Relaxed structures: P41212 MgAs4(100) on C2/c Y2MoO6(010)

1 cell of MgAs4(100) on 1 of Y2MoO6(010), with [010] along [001]; the film is strained by −0.8% and −2.6% in the plane and +1.4% along its normal. The learned potential PET-MAD placed the film on the substrate, for up to three pairs of terminations. DFT then relaxed up to 6 Å on each side of the interface, with the rest of the substrate held and the rest of the film rigid, and the same atoms of each slab alone.

The interface (72 As, 18 Mg, 16 Mo, 96 O and 32 Y atoms), relaxed in r2SCAN+rVV10:
234
Lattice="5.3349 0 0 0.2295 15.4876 0 0 0 61.44" pbc="T T F"
O 2.655 1.366 6.858
O 3.098 6.318 6.863
O 5.146 9.162 6.862
O 0.233 14.112 6.86
O 5.03 4.219 7.087
O 3.21 11.257 7.091
Y 4.002 -0.001 7.768
Y 1.408 2.579 7.904
Y 1.492 12.906 7.905
Mo 3.98 5.308 7.995
Mo 4.264 10.169 7.994
Y 1.456 7.74 8.137
O 2.839 4.1 8.766
O 5.406 11.378 8.762
O 5.296 6.224 8.88
O 2.955 9.25 8.886
O 0.094 1.167 9.009
O 2.806 14.321 9.01
O 2.697 6.583 9.479
O 0.216 8.896 9.48
O 2.828 1.614 9.666
O 5.408 13.868 9.666
O 0.17 3.559 9.829
O 2.731 11.927 9.827
Y 1.333 0 10.519
Mo 4.236 2.438 10.474
Mo 3.996 13.052 10.475
Y 1.63 5.154 10.77
Y 4.116 7.745 10.821
Y 1.266 10.335 10.77
O 3.411 3.648 11.491
O 4.821 11.84 11.491
O 4.881 1.24 11.628
O 3.35 14.248 11.63
O 0.159 6.322 11.827
O 2.737 9.167 11.828
O 2.831 6.325 12.248
O 5.401 9.163 12.248
O 2.194 1.238 12.389
O 0.703 14.25 12.389
O 0.738 3.647 12.606
O 2.159 11.84 12.606
Y 1.448 7.744 13.229
Y 4.282 5.131 13.322
Y 3.95 10.356 13.322
Y 4.001 0 13.531
Mo 1.553 2.388 13.601
Mo 1.344 13.099 13.601
O 2.78 3.549 14.295
O 5.452 11.939 14.295
O 0.153 1.635 14.468
O 2.744 13.852 14.468
O 5.384 6.614 14.64
O 2.848 8.874 14.64
O 2.733 1.13 14.944
O 5.499 14.358 14.944
O 2.629 6.108 15.117
O 0.268 9.379 15.117
O 5.337 4.195 15.289
O 2.895 11.293 15.289
Mo 1.23 5.355 15.983
Mo 1.668 10.132 15.983
Y 4.116 7.744 16.053
Y 3.835 2.612 16.263
Y 4.397 12.875 16.263
Y 1.334 0 16.355
O 2.045 4.096 16.979
O 0.852 11.391 16.979
O 0.588 6.506 17.195
O 2.309 8.982 17.195
O 5.286 1.419 17.336
O 2.946 14.069 17.336
O 2.619 1.419 17.738
O 0.278 14.069 17.738
O 3.255 6.506 17.879
O 4.976 8.982 17.879
O 4.712 4.096 18.096
O 3.52 11.391 18.096
Y 4.001 0 18.719
Y 1.167 2.612 18.812
Y 1.73 12.875 18.812
Y 1.448 7.744 19.021
Mo 3.897 5.355 19.091
Mo 4.335 10.132 19.091
O 2.67 4.195 19.785
O 0.227 11.293 19.785
O 5.296 6.108 19.958
O 2.936 9.379 19.958
O 0.066 1.13 20.13
O 2.832 14.358 20.13
O 2.717 6.614 20.435
O 0.18 8.874 20.435
O 2.821 1.635 20.607
O 5.411 13.852 20.607
O 0.113 3.549 20.779
O 2.785 11.939 20.779
Y 1.334 0 21.544
Mo 4.22 2.388 21.474
Mo 4.012 13.099 21.474
Y 1.615 5.131 21.753
Y 4.116 7.744 21.845
Y 1.282 10.356 21.753
O 3.405 3.647 22.469
O 4.827 11.84 22.469
O 4.862 1.238 22.686
O 3.37 14.25 22.686
O 0.164 6.323 22.814
O 2.722 9.153 22.813
O 2.822 6.324 23.234
O 5.392 9.169 23.233
O 2.214 1.22 23.468
O 0.693 14.255 23.46
O 0.731 3.64 23.596
O 2.158 11.834 23.591
Y 1.44 7.75 24.243
Y 4.278 5.122 24.267
Y 3.933 10.364 24.264
Y 4.017 0.004 24.564
Mo 1.564 2.428 24.616
Mo 1.348 13.059 24.619
O 2.829 3.561 25.249
O 5.382 11.921 25.238
O 2.763 13.91 25.424
O 0.175 1.6 25.486
O 5.293 6.585 25.57
O 2.828 9 25.589
O 2.754 1.203 26.068
O 2.512 6.369 26.108
O 0.267 9.197 26.135
O 5.538 14.281 26.058
O 5.371 4.151 26.305
O 2.682 11.449 26.334
Y 4.046 7.781 26.95
Mo 1.148 5.475 26.978
Mo 1.592 10.125 27.015
Y 4.262 12.819 27.143
Y 3.998 2.645 27.208
Y 1.607 15.474 27.263
O 2.242 4.372 27.805
O 0.461 11.154 27.918
O 3.256 14.383 28.133
O 5.057 1.089 28.249
O 0.332 6.482 28.166
O 2.468 9.145 28.177
Mg 4.518 15.162 29.358
As 1.897 2.479 29.921
As 0.884 13.204 30.116
As 3.86 4.144 30.167
As 2.878 0.701 31.221
As 0.221 3.274 31.675
Mg 4.539 11.749 31.679
As 2.969 5.735 31.816
As 1.445 14.573 32.081
As 2.815 9.613 32.153
As 5.011 6.849 32.673
As 4.011 1.894 32.961
As 3.435 13.598 33.155
As 1.133 10.821 33.425
Mg 2.331 3.901 33.707
As 3.653 8.377 34.065
Mg 5.139 15.35 34.292
As 0.698 5.773 34.656
As 2.508 12.232 34.897
As 1.218 1.836 35.145
As 0.144 9.542 35.228
As 4.255 4.485 35.639
As 0.665 13.442 35.825
As 2.951 0.589 36.235
Mg 1.762 7.636 36.347
Mg 4.476 11.499 36.924
As 0.311 3.029 37.044
As 3.227 5.696 37.469
As 1.734 14.654 37.635
As 2.862 9.561 37.885
As 3.837 1.814 38.112
As 5.118 6.901 38.373
As 3.595 13.433 38.565
As 1.087 10.797 38.966
Mg 2.273 3.75 39.09
Mg 5.118 15.377 39.66
As 3.726 8.354 39.783
As 0.811 5.689 40.207
As 2.526 12.223 40.375
As 1.171 1.819 40.623
As 0.194 9.579 40.847
As 4.255 4.485 41.115
As 0.665 13.442 41.301
As 2.951 0.589 41.711
Mg 1.762 7.636 41.823
Mg 4.476 11.499 42.4
As 0.311 3.029 42.52
As 3.227 5.696 42.945
As 1.734 14.654 43.112
As 2.862 9.561 43.362
As 3.837 1.814 43.588
As 5.118 6.901 43.85
As 3.595 13.433 44.041
As 1.087 10.797 44.442
Mg 2.273 3.75 44.566
Mg 5.118 15.377 45.136
As 3.726 8.354 45.26
As 0.811 5.689 45.683
As 2.526 12.223 45.851
As 1.171 1.819 46.099
As 0.194 9.579 46.324
As 4.255 4.485 46.591
As 0.665 13.442 46.777
As 2.951 0.589 47.188
Mg 1.762 7.636 47.299
Mg 4.476 11.499 47.877
As 0.311 3.029 47.996
As 3.227 5.696 48.421
As 1.734 14.654 48.588
As 2.862 9.561 48.838
As 3.882 1.782 49.051
As 5.121 6.915 49.22
As 3.561 13.413 49.553
Mg 2.347 3.706 50.028
As 1.072 10.78 49.959
As 3.822 8.374 50.692
Mg 5.076 15.33 50.692
As 0.795 5.612 50.95
As 2.532 12.169 51.353
As 1.205 1.786 51.494
As 0.174 9.622 51.889
As 4.169 4.708 52.048
Mg 1.848 7.509 52.379
As 0.685 13.382 52.439
As 2.933 0.514 52.737
As 0.209 3.068 53.291
As 3.56 6.189 53.895
As 1.693 14.668 54.088
Mg 2.469 3.94 54.391
As 3.974 1.75 54.573

The strained slab of P41212 MgAs4(100) alone (72 As and 18 Mg atoms), relaxed in r2SCAN+rVV10:
90
Lattice="5.3349 0 0 0.2295 15.4876 0 0 0 38.4" pbc="T T F"
As 1.014 1.709 6.625
Mg 5.119 14.971 6.844
As 1.05 12.841 7.416
As 2.645 0.412 7.886
As 3.598 3.969 7.939
As 0.332 2.898 8.628
Mg 4.535 11.631 8.902
As 3.104 5.933 9.071
As 1.545 14.351 9.272
As 2.834 9.562 9.419
As 3.7 1.78 9.635
As 5.119 6.97 9.977
As 3.534 13.545 10.381
As 1.141 10.79 10.649
Mg 2.246 3.843 10.751
As 3.693 8.406 11.364
Mg 5.112 15.411 11.383
As 0.736 5.716 11.824
As 2.496 12.229 12.105
As 1.163 1.863 12.256
As 0.166 9.582 12.495
As 4.213 4.495 12.764
As 0.622 13.452 12.951
As 2.908 0.599 13.361
Mg 1.72 7.646 13.472
Mg 4.433 11.509 14.05
As 0.269 3.039 14.169
As 3.184 5.706 14.594
As 1.691 14.664 14.761
As 2.82 9.572 15.011
As 3.795 1.824 15.238
As 5.075 6.911 15.499
As 3.552 13.443 15.691
As 1.044 10.807 16.092
Mg 2.231 3.76 16.215
Mg 5.075 15.387 16.786
As 3.684 8.364 16.909
As 0.769 5.7 17.332
As 2.483 12.233 17.501
As 1.128 1.829 17.749
As 0.151 9.589 17.973
As 4.213 4.495 18.24
As 0.622 13.452 18.427
As 2.908 0.599 18.837
Mg 1.72 7.646 18.948
Mg 4.433 11.509 19.526
As 0.269 3.039 19.645
As 3.184 5.706 20.07
As 1.691 14.664 20.237
As 2.82 9.572 20.487
As 3.795 1.824 20.714
As 5.075 6.911 20.975
As 3.552 13.443 21.167
As 1.044 10.807 21.568
Mg 2.231 3.76 21.692
Mg 5.075 15.387 22.262
As 3.684 8.364 22.385
As 0.769 5.7 22.809
As 2.483 12.233 22.977
As 1.128 1.829 23.225
As 0.151 9.589 23.449
As 4.213 4.495 23.716
As 0.622 13.452 23.903
As 2.908 0.599 24.313
Mg 1.72 7.646 24.425
Mg 4.433 11.509 25.002
As 0.269 3.039 25.122
As 3.184 5.706 25.547
As 1.691 14.664 25.713
As 2.82 9.572 25.963
As 3.84 1.792 26.177
As 5.078 6.925 26.346
As 3.519 13.423 26.679
As 1.029 10.79 27.084
Mg 2.304 3.716 27.154
As 3.78 8.384 27.818
Mg 5.034 15.34 27.818
As 0.752 5.622 28.076
As 2.49 12.179 28.479
As 1.162 1.797 28.619
As 5.466 9.632 29.014
As 4.127 4.718 29.174
Mg 1.805 7.52 29.505
As 0.642 13.392 29.565
As 2.891 0.524 29.862
As 0.166 3.078 30.417
As 3.517 6.199 31.02
As 1.65 14.679 31.214
Mg 2.426 3.95 31.517
As 3.931 1.76 31.699

The interface (72 As, 18 Mg, 16 Mo, 96 O and 32 Y atoms), relaxed in r2SCAN+rVV10:
234
Lattice="5.3349 0 0 0.2295 15.4876 0 0 0 64" pbc="T T F"
O 2.655 1.366 7.602
O 3.098 6.318 7.607
O 5.146 9.162 7.606
O 0.233 14.112 7.605
O 5.03 4.219 7.831
O 3.21 11.257 7.835
Y 4.002 -0.001 8.512
Y 1.408 2.579 8.649
Y 1.492 12.906 8.649
Mo 3.98 5.308 8.739
Mo 4.264 10.169 8.739
Y 1.456 7.74 8.881
O 2.839 4.1 9.51
O 5.406 11.378 9.507
O 5.296 6.224 9.624
O 2.955 9.25 9.63
O 0.094 1.167 9.753
O 2.806 14.321 9.755
O 2.697 6.583 10.223
O 0.216 8.896 10.225
O 2.828 1.614 10.41
O 5.408 13.868 10.411
O 0.17 3.559 10.573
O 2.731 11.927 10.571
Mo 4.236 2.438 11.218
Mo 3.996 13.052 11.22
Y 1.333 0 11.264
Y 1.63 5.154 11.514
Y 1.266 10.335 11.515
Y 4.116 7.745 11.566
O 3.411 3.648 12.235
O 4.821 11.84 12.236
O 4.881 1.24 12.372
O 3.35 14.248 12.374
O 0.159 6.322 12.571
O 2.737 9.167 12.572
O 2.831 6.325 12.992
O 5.401 9.163 12.992
O 2.194 1.238 13.133
O 0.703 14.25 13.133
O 0.738 3.647 13.35
O 2.159 11.84 13.35
Y 1.448 7.744 13.973
Y 4.282 5.131 14.066
Y 3.95 10.356 14.066
Y 4.001 0 14.275
Mo 1.553 2.388 14.345
Mo 1.344 13.099 14.345
O 2.78 3.549 15.039
O 5.452 11.939 15.039
O 0.153 1.635 15.212
O 2.744 13.852 15.212
O 5.384 6.614 15.384
O 2.848 8.874 15.384
O 2.733 1.13 15.689
O 5.499 14.358 15.689
O 2.629 6.108 15.861
O 0.268 9.379 15.861
O 5.337 4.195 16.034
O 2.895 11.293 16.034
Mo 1.23 5.355 16.728
Mo 1.668 10.132 16.728
Y 4.116 7.744 16.798
Y 3.835 2.612 17.007
Y 4.397 12.875 17.007
Y 1.334 0 17.099
O 2.045 4.096 17.723
O 0.852 11.391 17.723
O 0.588 6.506 17.94
O 2.309 8.982 17.94
O 5.286 1.419 18.081
O 2.946 14.069 18.081
O 2.619 1.419 18.483
O 0.278 14.069 18.483
O 3.255 6.506 18.623
O 4.976 8.982 18.623
O 4.712 4.096 18.84
O 3.52 11.391 18.84
Y 4.001 0 19.464
Y 1.167 2.612 19.556
Y 1.73 12.875 19.556
Mo 3.897 5.355 19.835
Y 1.448 7.744 19.765
Mo 4.335 10.132 19.835
O 2.67 4.195 20.529
O 0.227 11.293 20.529
O 5.296 6.108 20.702
O 2.936 9.379 20.702
O 0.066 1.13 20.874
O 2.832 14.358 20.874
O 2.717 6.614 21.179
O 0.18 8.874 21.179
O 2.821 1.635 21.351
O 5.411 13.852 21.351
O 0.113 3.549 21.524
O 2.785 11.939 21.524
Mo 4.22 2.388 22.218
Mo 4.012 13.099 22.218
Y 1.334 0 22.288
Y 1.615 5.131 22.497
Y 1.282 10.356 22.497
Y 4.116 7.744 22.59
O 3.405 3.647 23.213
O 4.827 11.84 23.213
O 4.862 1.238 23.43
O 3.37 14.25 23.43
O 0.166 6.327 23.559
O 2.727 9.159 23.554
O 2.829 6.322 23.98
O 5.4 9.168 23.992
O 2.231 1.247 24.138
O 0.689 14.246 24.184
O 0.733 3.666 24.33
O 2.154 11.842 24.321
Y 4.285 5.143 25.035
Y 1.447 7.74 24.999
Y 3.929 10.36 25.02
Mo 1.589 2.436 25.305
Y 4.256 15.476 25.29
Mo 1.336 13.056 25.35
O 2.805 3.6 26.009
O 5.399 11.914 25.987
O 0.214 1.607 26.144
O 2.742 13.905 26.152
O 5.322 6.572 26.331
O 2.856 8.959 26.33
O 2.777 1.224 26.7
O 5.518 14.271 26.785
O 2.539 6.331 26.871
O 0.29 9.22 26.94
O 2.756 11.411 27.02
O 0.084 4.124 27.139
Y 4.081 7.757 27.694
Mo 1.217 5.419 27.787
Mo 1.642 10.137 27.774
Y 1.367 0.07 27.917
Y 4.225 12.823 27.925
Y 3.915 2.645 27.967
O 2.353 4.411 28.685
O 0.6 11.258 28.658
O 5.02 1.065 28.792
O 3.148 14.404 28.844
O 0.36 6.437 28.934
O 2.506 9.136 28.927
Mg 4.012 -0.001 30.047
As 2.3 1.979 30.59
As 3.9 12.482 30.934
As 1.446 15.454 31.42
As 0.231 11.123 32.047
Mg 3.849 2.787 32.545
As 2.909 13.791 32.687
As 0.098 0.818 33.383
As 5.122 4.891 33.641
As 4.261 10 33.795
As 1.139 12.492 33.834
As 1.908 2.093 34.32
As 0.494 8.412 34.302
As 3.252 6.03 34.742
Mg 4.763 14.337 34.886
Mg 2.028 10.579 35.477
As 0.506 3.62 35.587
As 3.013 0.838 36.047
As 4.705 7.341 36.224
As 3.63 12.486 36.447
As 2.379 4.762 36.631
As 1.35 15.145 36.936
As 2.865 8.615 37.122
As 5.38 11.249 37.532
Mg 3.962 2.809 37.644
Mg 1.341 6.671 38.221
As 2.741 13.689 38.341
As 0.092 0.869 38.766
As 3.933 9.826 38.933
As 5.062 4.734 39.183
As 0.932 12.474 39.409
As 1.983 2.073 39.671
As 0.46 8.605 39.862
As 3.287 5.97 40.263
Mg 4.703 14.41 40.387
Mg 1.983 10.55 40.957
As 0.591 3.526 41.081
As 3.011 0.862 41.504
As 4.726 7.395 41.672
As 3.601 12.479 41.92
As 2.394 4.751 42.145
As 1.35 15.145 42.412
As 2.865 8.615 42.598
As 5.38 11.249 43.008
Mg 3.962 2.809 43.12
Mg 1.341 6.671 43.698
As 2.741 13.689 43.817
As 0.092 0.869 44.242
As 3.933 9.826 44.409
As 5.062 4.734 44.659
As 0.932 12.474 44.886
As 1.983 2.073 45.147
As 0.46 8.605 45.338
As 3.287 5.97 45.739
Mg 4.703 14.41 45.863
Mg 1.983 10.55 46.434
As 0.591 3.526 46.557
As 3.011 0.862 46.98
As 4.726 7.395 47.148
As 3.601 12.479 47.397
As 2.394 4.751 47.621
As 1.35 15.145 47.888
As 2.865 8.615 48.075
As 5.38 11.249 48.485
Mg 3.962 2.809 48.596
Mg 1.341 6.671 49.174
As 2.741 13.689 49.293
As 0.092 0.869 49.718
As 3.933 9.826 49.885
As 5.062 4.734 50.135
As 0.951 12.475 50.343
As 1.985 2.067 50.617
As 0.482 8.633 50.757
As 3.22 5.906 51.188
Mg 4.77 14.397 51.374
Mg 2.012 10.621 51.93
As 0.564 3.488 52.052
As 2.933 0.825 52.445
As 4.68 7.376 52.46
As 3.638 12.515 52.934
As 2.438 4.644 53.105
As 1.319 15.174 53.283
As 2.93 8.637 53.446
As 5.427 11.259 53.945
Mg 1.271 6.779 54.236
As 2.674 13.802 54.764
As 4.195 9.563 55.292
As 0.871 12.549 55.845
Mg 1.839 10.151 56.288
As 0.35 8.035 56.357

The strained slab of P41212 MgAs4(100) alone (72 As and 18 Mg atoms), relaxed in r2SCAN+rVV10:
90
Lattice="5.3349 0 0 0.2295 15.4876 0 0 0 40.32" pbc="T T F"
As 2.912 1.438 7.142
Mg 4.646 14.824 7.228
As 3.659 12.423 7.69
As 1.657 15.407 8.236
As 5.495 11.15 8.73
Mg 3.92 2.711 9.236
As 2.868 13.696 9.58
As 0.219 0.852 10.119
As 5.149 4.871 10.363
As 4.184 9.947 10.421
As 1.05 12.426 10.61
As 0.496 8.478 11.026
As 2.004 2.11 11.074
As 3.289 6.033 11.464
Mg 4.792 14.379 11.631
Mg 2.063 10.579 12.242
As 0.561 3.627 12.314
As 3.08 0.853 12.816
As 4.746 7.354 12.937
As 3.677 12.501 13.185
As 2.428 4.78 13.367
As 1.399 15.155 13.676
As 2.914 8.624 13.863
As 5.43 11.258 14.273
Mg 4.011 2.818 14.385
Mg 1.39 6.681 14.962
As 2.79 13.698 15.081
As 0.141 0.878 15.506
As 3.983 9.835 15.673
As 5.111 4.743 15.923
As 0.981 12.483 16.15
As 2.032 2.082 16.411
As 0.509 8.615 16.603
As 3.336 5.979 17.004
Mg 4.752 14.42 17.128
Mg 2.032 10.559 17.698
As 0.64 3.536 17.821
As 3.06 0.871 18.245
As 4.775 7.404 18.413
As 3.65 12.488 18.661
As 2.443 4.761 18.885
As 1.399 15.155 19.153
As 2.914 8.624 19.339
As 5.43 11.258 19.749
Mg 4.011 2.818 19.861
Mg 1.39 6.681 20.438
As 2.79 13.698 20.558
As 0.141 0.878 20.983
As 3.983 9.835 21.149
As 5.111 4.743 21.399
As 0.981 12.483 21.626
As 2.032 2.082 21.887
As 0.509 8.615 22.079
As 3.336 5.979 22.48
Mg 4.752 14.42 22.604
Mg 2.032 10.559 23.174
As 0.64 3.536 23.297
As 3.06 0.871 23.721
As 4.775 7.404 23.889
As 3.65 12.488 24.137
As 2.443 4.761 24.361
As 1.399 15.155 24.629
As 2.914 8.624 24.815
As 5.43 11.258 25.225
Mg 4.011 2.818 25.337
Mg 1.39 6.681 25.914
As 2.79 13.698 26.034
As 0.141 0.878 26.459
As 3.983 9.835 26.626
As 5.111 4.743 26.876
As 1 12.484 27.084
As 2.034 2.077 27.358
As 0.531 8.642 27.498
As 3.269 5.915 27.929
Mg 4.819 14.406 28.115
Mg 2.061 10.63 28.67
As 0.613 3.497 28.793
As 2.982 0.834 29.186
As 4.729 7.385 29.201
As 3.687 12.524 29.674
As 2.487 4.653 29.846
As 1.368 15.183 30.024
As 2.979 8.646 30.187
As 5.476 11.268 30.685
Mg 1.32 6.788 30.976
As 2.723 13.811 31.504
As 4.244 9.572 32.033
As 0.92 12.559 32.586
Mg 1.889 10.16 33.029
As 0.399 8.044 33.098

The interface (72 As, 18 Mg, 16 Mo, 96 O and 32 Y atoms), relaxed in r2SCAN+rVV10:
234
Lattice="5.3349 0 0 0.2295 15.4876 0 0 0 61.44" pbc="T T F"
O 4.602 1.832 6.972
O 2.706 6.643 7.089
O 5.028 9.293 7.147
O 0.609 14.278 7.096
O 4.788 4.743 7.229
O 3.155 11.379 7.338
Y 0.664 2.935 7.939
Y 4.351 0.043 8.033
Mo 3.601 5.619 8.209
Y 1.6 12.899 8.213
Mo 4.153 10.276 8.306
Y 1.2 7.891 8.386
O 2.533 4.261 8.775
O 5.278 11.563 9.018
O 4.951 6.499 9.147
O 2.761 9.375 9.103
O 2.963 14.338 9.234
O 0.271 1.272 9.428
O 2.461 6.679 9.74
O 5.337 9.118 9.745
O 2.972 1.607 9.857
O 5.512 13.968 9.908
O 5.309 3.725 9.952
O 2.746 11.96 10.1
Mo 4.267 2.417 10.745
Mo 4.069 13.094 10.662
Y 1.433 0.011 10.79
Y 1.59 5.123 11.027
Y 1.263 10.387 11.044
Y 4.075 7.745 11.072
O 3.381 3.644 11.715
O 4.848 11.877 11.719
O 4.901 1.254 11.947
O 3.409 14.244 11.859
O 0.148 6.322 12.067
O 2.721 9.179 12.076
O 2.831 6.325 12.489
O 5.401 9.163 12.489
O 2.194 1.238 12.63
O 0.703 14.25 12.63
O 0.738 3.647 12.847
O 2.159 11.84 12.847
Y 1.448 7.744 13.47
Y 4.282 5.131 13.563
Y 3.95 10.356 13.563
Y 4.001 0 13.772
Mo 1.553 2.388 13.842
Mo 1.344 13.099 13.842
O 2.78 3.549 14.536
O 5.452 11.939 14.536
O 0.153 1.635 14.709
O 2.744 13.852 14.709
O 5.384 6.614 14.881
O 2.848 8.874 14.881
O 2.733 1.13 15.186
O 5.499 14.358 15.186
O 2.629 6.108 15.358
O 0.268 9.379 15.358
O 5.337 4.195 15.53
O 2.895 11.293 15.53
Mo 1.23 5.355 16.225
Mo 1.668 10.132 16.225
Y 4.116 7.744 16.294
Y 3.835 2.612 16.504
Y 4.397 12.875 16.504
Y 1.334 0 16.596
O 2.045 4.096 17.22
O 0.852 11.391 17.22
O 0.588 6.506 17.437
O 2.309 8.982 17.437
O 5.286 1.419 17.577
O 2.946 14.069 17.577
O 2.619 1.419 17.979
O 0.278 14.069 17.979
O 3.255 6.506 18.12
O 4.976 8.982 18.12
O 4.712 4.096 18.337
O 3.52 11.391 18.337
Y 4.001 0 18.961
Y 1.167 2.612 19.053
Y 1.73 12.875 19.053
Mo 3.897 5.355 19.332
Y 1.448 7.744 19.262
Mo 4.335 10.132 19.332
O 2.67 4.195 20.026
O 0.227 11.293 20.026
O 5.296 6.108 20.199
O 2.936 9.379 20.199
O 0.066 1.13 20.371
O 2.832 14.358 20.371
O 2.717 6.614 20.676
O 0.18 8.874 20.676
O 2.821 1.635 20.848
O 5.411 13.852 20.848
O 0.113 3.549 21.021
O 2.785 11.939 21.021
Mo 4.22 2.388 21.715
Mo 4.012 13.099 21.715
Y 1.334 0 21.785
Y 1.615 5.131 21.994
Y 1.282 10.356 21.994
Y 4.116 7.744 22.086
O 3.405 3.647 22.71
O 4.827 11.84 22.71
O 4.862 1.238 22.927
O 3.37 14.25 22.927
O 0.165 6.331 23.057
O 2.722 9.164 23.058
O 5.379 9.184 23.439
O 2.814 6.34 23.479
O 2.237 1.239 23.597
O 0.704 3.641 23.836
O 0.755 14.253 23.816
O 2.14 11.85 23.949
Y 4.269 5.136 24.503
Y 1.414 7.785 24.463
Y 3.957 10.396 24.493
Mo 1.608 2.414 24.788
Y 4.297 15.462 24.758
Mo 1.356 13.057 25.022
O 2.695 3.713 25.533
O 5.255 12.037 25.555
O 0.318 1.567 25.699
O 5.166 6.703 25.783
O 2.703 9.164 25.819
O 2.749 14.035 25.813
O 2.953 1.267 26.098
O 0.141 9.301 26.258
O 2.38 6.491 26.354
O 5.45 14.393 26.48
O 5.204 4.334 26.67
O 2.478 11.626 26.677
Mo 0.978 5.691 27.239
Y 3.912 7.939 27.17
Mo 1.435 10.205 27.229
Y 1.506 0.157 27.384
Y 3.522 2.954 27.492
Y 4.195 12.914 27.521
O 0.201 11.106 28.143
O 1.742 2.073 28.246
O 2.063 4.675 28.26
O 0.239 6.836 28.357
O 2.289 9.204 28.385
O 2.539 13.942 28.69
Mg 1.033 3.277 29.549
As 4.491 1.022 29.653
As 1.282 13.324 29.881
As 4.681 5.049 30.406
As 2.867 2.094 31.058
As 0.377 15.108 31.32
As 2.708 12.241 31.522
Mg 1.381 6.323 31.671
As 3.102 8.427 32.11
As 4.321 3.578 32.293
As 0.834 11.084 32.617
As 1.887 0.639 32.676
As 2.344 4.502 33.3
As 4.781 7.24 33.4
Mg 3.689 14.12 33.352
As 2.27 9.67 34.017
Mg 0.777 2.564 34.207
As 5.188 12.284 34.535
As 3.423 5.871 34.935
As 4.467 0.648 35.04
As 0.459 8.505 35.196
As 1.677 13.534 35.541
As 5.268 4.577 35.728
As 2.752 1.943 36.138
Mg 4.17 10.383 36.25
Mg 1.456 6.52 36.827
As 0.286 14.99 36.947
As 2.706 12.323 37.372
As 4.199 3.365 37.538
As 3.07 8.457 37.788
As 1.866 0.717 38.015
As 0.814 11.118 38.276
As 2.338 4.586 38.468
As 4.846 7.221 38.869
Mg 3.659 14.268 38.993
Mg 0.815 2.642 39.563
As 2.206 9.665 39.687
As 5.121 12.329 40.11
As 3.407 5.796 40.278
As 4.532 0.712 40.526
As 0.404 8.44 40.75
As 1.677 13.534 41.018
As 5.268 4.577 41.204
As 2.752 1.943 41.614
Mg 4.17 10.383 41.726
Mg 1.456 6.52 42.303
As 0.286 14.99 42.423
As 2.706 12.323 42.848
As 4.199 3.365 43.015
As 3.07 8.457 43.265
As 1.866 0.717 43.491
As 0.814 11.118 43.753
As 2.338 4.586 43.944
As 4.846 7.221 44.345
Mg 3.659 14.268 44.469
Mg 0.815 2.642 45.039
As 2.206 9.665 45.163
As 5.121 12.329 45.586
As 3.407 5.796 45.754
As 4.532 0.712 46.002
As 0.404 8.44 46.227
As 1.677 13.534 46.494
As 5.268 4.577 46.68
As 2.752 1.943 47.09
Mg 4.17 10.383 47.202
Mg 1.456 6.52 47.78
As 0.286 14.99 47.899
As 2.706 12.323 48.324
As 4.199 3.365 48.491
As 3.07 8.457 48.741
As 1.821 0.749 48.954
As 0.812 11.104 49.123
As 2.371 4.606 49.456
As 4.86 7.239 49.862
Mg 3.586 14.313 49.931
Mg 0.856 2.688 50.595
As 2.11 9.645 50.595
As 5.138 12.407 50.853
As 3.4 5.85 51.257
As 4.498 0.745 51.397
As 0.423 8.397 51.791
As 1.763 13.31 51.952
As 5.248 4.637 52.342
Mg 4.085 10.509 52.282
As 2.77 2.017 52.64
As 0.389 14.951 53.194
As 2.373 11.83 53.798
As 4.239 3.35 53.991
Mg 3.464 14.079 54.294
As 1.73 0.781 54.476
